Relaxed surfaces of Ba4GeAs4 (P-43n)

Miller indices refer to the conventional cell with roughly a = 13.5 Å. A slab's termination, or an adsorbate's site, needn't be the most stable one. Unless it was free, the lattice is the bulk crystal's, which may come from another functional.

A (100) slab with As2Ba4 beyond the crystal's formula (46 As, 48 Ba and 11 Ge atoms, net moment 0.4 μB), relaxed in r2SCAN:
105
Lattice="13.4731 0 0 0 13.4731 0 0 0 33.2986" pbc="T T F"
As 8.461 1.527 8.003
Ba 11.621 1.656 7.967
Ba 8.553 4.772 7.978
Ba 4.827 8.731 7.993
As 4.971 11.965 8.07
Ba 1.894 12.112 8.144
Ba 1.94 5.33 8.213
Ba 11.588 7.952 8.331
Ba 5.186 1.731 8.449
As 8.197 8.227 8.448
As 1.339 8.736 8.397
Ba 8.048 11.817 8.437
As 1.513 1.981 8.523
As 12.081 4.791 8.462
As 5.284 5.334 8.456
Ge 6.739 6.775 9.868
Ge 13.445 10.153 9.931
Ge 0.032 3.35 9.973
Ba 8.563 1.966 11.206
As 11.971 1.943 11.316
As 8.169 5.339 11.313
As 5.29 8.168 11.321
Ba 4.923 11.511 11.28
As 1.516 11.436 11.422
As 1.42 4.733 11.474
As 12.02 8.751 11.462
Ba 11.516 5.393 11.724
Ba 1.923 8.051 11.672
Ba 1.841 1.29 11.836
Ba 4.836 4.782 11.777
Ba 8.638 8.707 11.801
As 5.234 1.425 11.892
As 8.298 12.056 11.871
Ba 11.722 12.133 11.953
Ge 6.772 0.01 13.236
As 8.177 1.529 14.636
Ba 11.55 1.933 14.722
Ba 8.04 4.97 14.7
Ba 5.429 8.497 14.707
As 5.363 11.951 14.651
Ba 1.969 11.534 14.758
Ba 1.33 4.805 14.881
Ba 12.161 8.654 14.89
As 11.463 5.315 15.125
As 2.015 8.151 15.111
As 1.439 1.427 15.212
As 4.725 5.193 15.233
As 8.747 8.275 15.234
As 12.05 12.035 15.234
Ba 4.844 1.763 15.317
Ba 8.658 11.706 15.339
Ge 0.015 0 16.649
Ge 3.377 6.737 16.649
Ge 10.09 6.737 16.649
Ba 8.658 1.767 17.959
Ba 4.844 11.71 17.981
As 12.05 1.438 18.065
As 8.747 5.198 18.065
As 4.725 8.28 18.066
As 1.439 12.046 18.086
As 2.015 5.323 18.187
As 11.463 8.158 18.174
Ba 12.161 4.819 18.408
Ba 1.33 8.668 18.417
Ba 1.969 1.939 18.541
As 5.363 1.522 18.648
Ba 5.429 4.976 18.591
Ba 8.04 8.503 18.599
Ba 11.55 11.54 18.577
As 8.177 11.944 18.663
Ge 6.772 13.463 20.062
Ba 11.722 1.341 21.345
As 8.298 1.417 21.427
As 5.234 12.048 21.407
Ba 8.638 4.766 21.498
Ba 4.836 8.691 21.522
Ba 1.841 12.183 21.463
Ba 1.923 5.422 21.626
Ba 11.516 8.081 21.574
As 12.02 4.722 21.837
As 1.42 8.74 21.825
As 1.516 2.037 21.877
Ba 4.923 1.963 22.019
As 5.29 5.306 21.978
As 8.169 8.134 21.985
As 11.971 11.53 21.983
Ba 8.563 11.507 22.092
Ge 0.032 10.124 23.325
Ge 13.445 3.32 23.367
Ge 6.739 6.698 23.43
As 5.284 8.139 24.842
As 12.081 8.682 24.836
As 1.513 11.492 24.775
Ba 5.186 11.742 24.849
Ba 8.048 1.656 24.861
As 1.339 4.737 24.902
As 8.197 5.246 24.85
Ba 11.588 5.521 24.968
Ba 1.94 8.143 25.086
Ba 1.894 1.361 25.154
As 4.971 1.508 25.228
Ba 4.827 4.742 25.306
Ba 8.553 8.701 25.32
Ba 11.621 11.817 25.332
As 8.461 11.947 25.296

A (100) slab with As4Ba8 beyond the crystal's formula (92 As, 96 Ba and 22 Ge atoms), relaxed in r2SCAN:
210
Lattice="13.4731 0 0 0 26.9462 0 0 0 33.2986" pbc="T T F"
Ba 1.363 1.83 8.042
Ba 4.719 4.839 7.99
As 11.918 8.408 8.05
Ba 8.715 8.537 7.961
Ba 1.525 14.937 8.016
As 12.075 21.825 8.044
Ba 8.752 22.231 8.014
Ba 12.116 25.213 8.049
As 1.527 4.989 8.056
Ba 12.036 11.437 8.108
Ba 5.112 18.309 8.07
Ba 8.126 1.943 8.209
Ba 5.363 11.459 8.22
Ba 5.396 25.104 8.217
Ba 7.968 15.244 8.333
As 4.778 1.376 8.442
Ba 11.786 5.165 8.418
Ba 1.675 8.154 8.406
As 8.715 12.113 8.384
As 4.684 14.961 8.397
As 8.721 25.518 8.438
As 11.471 1.528 8.533
As 8.15 5.27 8.466
As 5.274 8.198 8.466
As 2.003 11.944 8.529
As 8.223 18.765 8.471
As 5.25 21.584 8.452
Ba 11.45 18.897 8.569
Ba 1.788 22.226 8.636
As 1.995 25.415 8.556
Ge 10.112 0.018 9.942
Ge 6.718 6.73 9.867
Ge 10.238 13.538 9.851
Ge 6.775 20.269 9.916
Ge 3.375 0.011 9.958
Ge 3.386 13.447 9.992
Ba 1.962 4.909 11.219
Ba 11.485 8.482 11.23
As 1.917 15.062 11.224
As 5.312 5.315 11.344
As 8.13 8.183 11.319
As 5.337 18.762 11.303
As 8.196 21.653 11.318
Ba 11.546 22.121 11.251
As 2.029 1.499 11.403
As 11.445 11.95 11.401
As 8.748 14.94 11.444
Ba 2.029 18.426 11.436
As 11.468 25.437 11.371
As 8.74 1.417 11.473
As 4.735 12.104 11.483
As 4.733 25.49 11.47
Ba 8.12 11.535 11.619
Ba 5.441 1.971 11.682
Ba 8.037 25.077 11.695
Ba 12.171 1.837 11.808
Ba 8.703 4.831 11.756
Ba 4.761 8.612 11.771
Ba 1.256 11.583 11.823
Ba 5.441 15.409 11.751
As 12.125 18.646 11.786
Ba 4.803 22.184 11.836
As 12.051 5.199 11.909
As 1.413 8.259 11.894
Ba 8.686 18.279 11.866
As 1.455 21.718 11.903
Ba 1.305 25.237 11.883
Ba 12.097 15.181 11.959
Ge 0.001 6.726 13.245
Ge 13.457 20.214 13.237
As 1.529 18.777 14.621
As 11.933 21.567 14.627
Ba 1.927 1.958 14.735
As 1.525 5.323 14.655
Ba 4.968 5.42 14.701
Ba 8.493 8.03 14.677
As 11.946 8.142 14.657
Ba 11.528 11.47 14.741
Ba 1.935 15.351 14.729
Ba 4.993 18.925 14.749
Ba 8.497 21.55 14.719
Ba 11.535 25.058 14.716
Ba 8.668 1.351 14.872
Ba 4.814 12.104 14.9
Ba 8.655 14.741 14.877
Ba 4.803 25.671 14.877
As 5.319 2.01 15.121
As 8.139 11.464 15.103
As 5.308 15.489 15.124
As 8.153 24.919 15.114
As 12.046 1.414 15.213
As 8.275 4.722 15.227
As 5.185 8.752 15.24
As 1.423 12.051 15.193
As 12.035 14.913 15.245
As 8.275 18.203 15.234
As 5.199 22.209 15.236
As 1.433 25.484 15.241
Ba 11.706 4.822 15.324
Ba 1.762 8.61 15.329
Ba 11.707 18.263 15.332
Ba 1.772 22.156 15.33
Ge 6.737 3.381 16.649
Ge 6.737 10.074 16.649
Ge 0 13.445 16.649
Ge 6.737 16.832 16.649
Ge 6.737 23.591 16.649
Ge 0 26.942 16.649
Ba 1.767 4.822 17.975
Ba 11.712 8.61 17.969
Ba 1.766 18.263 17.967
Ba 11.701 22.156 17.968
As 1.427 1.414 18.086
As 5.198 4.722 18.072
As 8.288 8.752 18.059
As 12.05 12.051 18.106
As 1.438 14.913 18.053
As 5.198 18.203 18.065
As 8.274 22.209 18.062
As 12.041 25.484 18.058
As 8.154 2.01 18.177
As 5.334 11.464 18.196
As 8.165 15.489 18.175
As 5.32 24.919 18.185
Ba 4.805 1.351 18.426
Ba 8.659 12.104 18.399
Ba 4.818 14.741 18.422
Ba 8.671 25.671 18.422
Ba 11.546 1.958 18.563
As 11.948 5.323 18.643
Ba 8.505 5.42 18.598
Ba 4.98 8.03 18.621
As 1.527 8.142 18.642
Ba 1.945 11.47 18.558
Ba 11.538 15.351 18.57
Ba 8.48 18.925 18.55
Ba 4.976 21.55 18.579
Ba 1.938 25.058 18.582
As 11.944 18.777 18.677
As 1.54 21.567 18.672
Ge -0.001 6.726 20.054
Ge 0.016 20.214 20.062
Ba 1.376 15.181 21.34
As 1.422 5.199 21.39
As 12.06 8.259 21.405
Ba 4.787 18.279 21.432
As 12.018 21.718 21.395
Ba 12.168 25.237 21.416
Ba 1.302 1.837 21.491
Ba 4.77 4.831 21.542
Ba 8.712 8.612 21.527
Ba 12.217 11.583 21.476
Ba 8.032 15.409 21.547
As 1.348 18.646 21.513
Ba 8.671 22.184 21.463
Ba 8.032 1.971 21.617
Ba 5.436 25.077 21.604
Ba 5.353 11.535 21.68
As 4.733 1.417 21.826
As 8.738 12.104 21.816
As 8.74 25.49 21.828
As 11.444 1.499 21.896
As 2.029 11.95 21.898
As 4.725 14.94 21.854
Ba 11.444 18.426 21.863
As 2.005 25.437 21.928
As 8.161 5.315 21.954
As 5.343 8.183 21.98
As 8.136 18.762 21.995
As 5.277 21.653 21.981
Ba 1.927 22.121 22.048
Ba 11.511 4.909 22.08
Ba 1.988 8.482 22.069
As 11.556 15.062 22.075
Ge 10.098 0.011 23.341
Ge 10.087 13.447 23.307
Ge 3.361 0.018 23.357
Ge 6.756 6.73 23.432
Ge 3.235 13.538 23.448
Ge 6.698 20.269 23.382
Ba 2.023 18.897 24.729
Ba 11.685 22.226 24.663
As 11.478 25.415 24.743
As 2.002 1.528 24.765
As 5.324 5.27 24.833
As 8.199 8.198 24.832
As 11.47 11.944 24.77
As 5.251 18.765 24.828
As 8.223 21.584 24.847
As 8.695 1.376 24.856
Ba 1.687 5.165 24.881
Ba 11.798 8.154 24.892
As 4.758 12.113 24.914
As 8.789 14.961 24.901
As 4.752 25.518 24.86
Ba 5.505 15.244 24.966
Ba 5.347 1.943 25.089
Ba 8.11 11.459 25.079
Ba 8.077 25.104 25.082
As 11.946 4.989 25.243
As 1.555 8.408 25.249
Ba 1.437 11.437 25.19
Ba 8.362 18.309 25.229
Ba 1.358 25.213 25.249
Ba 12.111 1.83 25.257
Ba 8.754 4.839 25.309
Ba 4.758 8.537 25.338
Ba 11.948 14.937 25.283
As 1.398 21.825 25.255
Ba 4.721 22.231 25.285

A (100) slab with Ba6Ge2 beyond the crystal's formula (88 As, 94 Ba and 24 Ge atoms, net moment 1.9 μB), relaxed in r2SCAN:
206
Lattice="19.0538 0 0 0 19.0538 0 0 0 36.0096" pbc="T T F"
Ge 4.746 14.316 7.781
As 6.79 14.241 9.349
Ba 9.367 16.382 9.345
Ba 18.837 2.11 9.438
Ba 9.453 2.61 9.434
Ba 9.642 7.18 9.391
Ba 0.269 12.352 9.406
As 2.712 14.425 9.356
Ba 0.358 16.824 9.414
Ba 0.205 6.794 9.54
Ba 4.463 7.111 9.534
Ba 9.027 11.946 9.486
Ba 5.1 2.456 9.575
Ba 14.544 12.349 9.586
Ba 13.876 16.639 9.58
As 11.804 13.918 9.718
As 16.708 14.698 9.719
As 11.568 0.028 9.834
As 2.379 4.401 9.777
As 7.209 5.151 9.777
As 2.025 9.465 9.781
As 7.485 0.064 9.871
As 2.473 0.365 9.915
As 7.155 9.195 9.861
As 16.557 18.761 9.857
Ba 14.191 2.018 9.974
Ba 4.646 11.762 9.975
Ba 4.855 16.866 9.996
Ge 18.88 9.568 11.106
Ge 11.785 11.78 11.166
Ge 2.377 2.429 11.335
Ge 7.163 7.168 11.339
Ge 16.675 16.679 11.275
Ge 9.535 19.05 11.303
Ba 11.67 4.658 12.644
Ba 16.855 4.958 12.619
As 9.288 7.054 12.638
As 19.039 11.567 12.634
Ba 2.14 14.208 12.639
Ba 7.346 14.441 12.638
As 9.55 2.044 12.71
As 0.293 2.572 12.682
As 18.999 7.505 12.655
As 13.896 11.81 12.676
As 9.833 12.096 12.742
As 18.729 16.557 12.681
As 9.522 17.019 12.679
As 4.348 2.375 12.839
As 5.201 7.225 12.812
As 14.684 16.709 12.799
Ba 16.604 13.852 13.048
Ba 11.981 14.659 12.991
As 14.38 2.695 13.15
Ba 7.067 4.325 13.063
Ba 2.477 5.24 13.088
Ba 2.623 9.554 13.096
Ba 6.78 0.003 13.218
Ba 16.873 0.326 13.217
Ba 16.313 9.477 13.203
Ba 7.339 9.911 13.224
Ba 2.171 18.743 13.221
Ba 12.253 19.039 13.239
As 14.149 6.859 13.271
Ba 11.737 9.265 13.26
As 4.825 12.195 13.303
As 4.658 16.418 13.33
Ge 14.267 4.777 14.615
Ge 4.744 14.296 14.669
As 16.382 4.826 15.945
As 12.173 4.62 15.973
Ba 0.317 11.699 16.049
As 2.662 14.199 16.042
As 6.826 14.384 16.039
Ba 9.835 2.159 16.107
Ba 0.001 2.732 16.079
Ba 9.528 6.793 16.078
Ba 18.728 7.342 16.069
Ba 9.505 12.283 16.094
Ba 19.051 16.316 16.088
Ba 9.202 16.865 16.089
Ba 5.194 7.07 16.248
Ba 13.857 12.007 16.222
Ba 14.715 16.573 16.237
Ba 4.33 2.47 16.256
As 7.195 4.347 16.466
As 2.342 5.173 16.465
As 2.501 9.179 16.547
As 16.706 13.869 16.453
As 11.857 14.705 16.474
As 2.015 0.003 16.573
As 7.007 0.32 16.6
As 7.506 9.531 16.581
As 11.551 9.532 16.56
As 16.524 9.842 16.558
As 12.034 18.726 16.611
As 17.022 19.05 16.575
Ba 14.399 2.15 16.668
Ba 14.168 7.365 16.684
Ba 4.849 11.662 16.692
Ba 4.635 16.907 16.719
Ge 7.143 2.375 18.017
Ge 2.375 7.143 17.992
Ge 9.53 9.53 18.005
Ge 16.669 11.904 17.988
Ge 11.904 16.669 18.022
Ge 19.051 19.051 18.005
Ba 16.907 4.635 19.291
Ba 11.662 4.849 19.318
Ba 7.365 14.168 19.326
Ba 2.15 14.399 19.342
As 0.003 2.015 19.437
As 0.32 7.007 19.41
As 9.531 7.506 19.429
As 9.532 11.551 19.449
As 18.726 12.034 19.399
As 19.05 17.022 19.435
As 5.173 2.342 19.544
As 9.179 2.501 19.462
As 4.347 7.195 19.544
As 14.705 11.857 19.535
As 9.842 16.524 19.451
As 13.869 16.706 19.556
Ba 2.47 4.33 19.754
Ba 7.07 5.194 19.761
Ba 12.007 13.857 19.787
Ba 16.573 14.715 19.772
Ba 2.732 0.001 19.931
Ba 16.865 9.202 19.92
Ba 6.793 9.528 19.931
Ba 12.283 9.505 19.915
Ba 2.159 9.835 19.903
Ba 7.342 18.728 19.94
Ba 16.316 19.051 19.922
Ba 11.699 0.317 19.961
As 14.199 2.662 19.967
As 14.384 6.826 19.971
As 4.62 12.173 20.037
As 4.826 16.382 20.065
Ge 14.296 4.744 21.34
Ge 4.777 14.267 21.394
As 16.418 4.658 22.68
As 12.195 4.825 22.707
Ba 9.265 11.737 22.75
As 6.859 14.149 22.739
Ba 18.743 2.171 22.789
Ba 0.003 6.78 22.792
Ba 9.911 7.339 22.785
Ba 19.039 12.253 22.771
Ba 9.477 16.313 22.806
Ba 0.326 16.873 22.793
Ba 5.24 2.477 22.922
Ba 9.554 2.623 22.914
Ba 4.325 7.067 22.946
As 2.695 14.38 22.86
Ba 14.659 11.981 23.019
Ba 13.852 16.604 22.962
As 2.375 4.348 23.17
As 7.225 5.201 23.197
As 16.709 14.684 23.211
As 2.572 0.293 23.327
As 17.019 9.522 23.331
As 2.044 9.55 23.3
As 12.096 9.833 23.268
As 11.81 13.896 23.334
As 16.557 18.729 23.329
Ba 14.208 2.14 23.37
Ba 14.441 7.346 23.371
As 7.054 9.288 23.372
Ba 4.658 11.67 23.365
Ba 4.958 16.855 23.391
As 7.505 18.999 23.354
As 11.567 19.039 23.376
Ge 2.429 2.377 24.675
Ge 7.168 7.163 24.671
Ge 19.05 9.535 24.707
Ge 16.679 16.675 24.735
Ge 11.78 11.785 24.843
Ge 9.568 18.88 24.904
Ba 11.762 4.646 26.034
Ba 16.866 4.855 26.014
Ba 2.018 14.191 26.036
As 0.365 2.473 26.095
As 9.195 7.155 26.149
As 0.064 7.485 26.138
As 9.465 2.025 26.228
As 4.401 2.379 26.232
As 5.151 7.209 26.232
As 0.028 11.568 26.176
As 18.761 16.557 26.153
As 13.918 11.804 26.292
As 14.698 16.708 26.291
Ba 2.456 5.1 26.435
Ba 16.639 13.876 26.429
Ba 12.349 14.544 26.424
Ba 6.794 0.205 26.47
Ba 7.111 4.463 26.475
Ba 11.946 9.027 26.523
Ba 12.352 0.269 26.603
Ba 16.824 0.358 26.595
Ba 2.61 9.453 26.575
Ba 7.18 9.642 26.618
Ba 2.11 18.837 26.571
As 14.425 2.712 26.654
As 14.241 6.79 26.66
Ba 16.382 9.367 26.664
Ge 14.316 4.746 28.229
